Relaxed crystal structures

ScFe2Al4 (I4/mmm), relaxed in revTPSS:
{"group": "I4/mmm", "cell": {"a": 6.362, "c": 4.974}, "sites": [["Sc", "2a", 0, 0, 0], ["Fe", "4d", 0, 0.5, 0.25], ["Al", "8h", 0.2998, 0.2998, 0]]}

AcFe4Al8 (I4/mmm), relaxed in r2SCAN:
{"group": "I4/mmm", "cell": {"a": 9.007, "c": 5.049}, "sites": [["Ac", "2a", 0, 0, 0], ["Fe", "8f", 0.25, 0.25, 0.25], ["Al", "8i", 0.3496, 0, 0], ["Al", "8j", 0.2662, 0.5, 0]]}
